Monoclinic VCuI2F from first principles

This crystal was derived from VCuBr2F (P2/m; itself a randomly generated crystal) by replacing Br by I.

The geometry is from PBEsol (420 eV cutoff) under symmetry constraints. Single-point runs followed with r2SCAN. Values from the machine-learned potential PET-OMat-S follow a separate relaxation.

Computing times, on virtual CPUs of a shared Intel Xeon (Granite Rapids) server
Method | k-points | One run
PBEsol | 6×6×5 | 1.9 min on 8 CPUs
r2SCAN | 6×6×5 | 3.9 min on 4 CPUs
HSE03 | 3×3×3 | 7.6 min on 4 CPUs
PET-OMat-S | n/a | under 1 s on 1 CPU
One run is the wall time to compute the 10-atom cell from scratch, at fixed geometry with those k-points, plus any analysis of its bands, orbitals and charges, which differs between methods.

A machine-learned potential finds that this structure, once disturbed, distorts and gains at least 129 meV per atom. Spin-orbit coupling is left out of the properties listed below, though the crystal holds I. The formation energy's elemental references include the I2 molecule. Bulk VCuI2F was computed with one antiparallel order, which can lower its symmetry. At its relaxed geometry under PBEsol, the parallel order ends about 20 meV per magnetic atom higher, and no other order was tried.

The crystal is monoclinic (P2/m). Its 10-atom cell in JSON:
{"lattice_angstrom": [[-3.9634, -3.7632, 0.023], [-3.9634, 3.7632, 0.023], [1.5757, 0.0, -7.5268]], "species": ["F", "F", "V", "V", "Cu", "Cu", "I", "I", "I", "I"], "fractional": [[0.75, 0.25, 0.0], [0.25, 0.75, 0.0], [0.5, 0.0, 0.0], [0.0, 0.5, 0.0], [0.5, 0.0, 0.5], [0.0, 0.5, 0.5], [0.8225, 0.8225, 0.2777], [0.6775, 0.6775, 0.7223], [0.3225, 0.3225, 0.2777], [0.1775, 0.1775, 0.7223]]}

Property | Method and value
Band gap (eV) | PBEsol gives 0.00, r2SCAN gives 0.27
Formation energy (eV/atom) | PBEsol gives −0.764
Volume per atom (Å³) | PBEsol gives 22.43, PET-OMat-S gives 25.19

It has no band gap in PBEsol.

At 0 K, PET-OMat-S finds it unstable, with imaginary vibration at the zone centre (down to 260i cm⁻¹).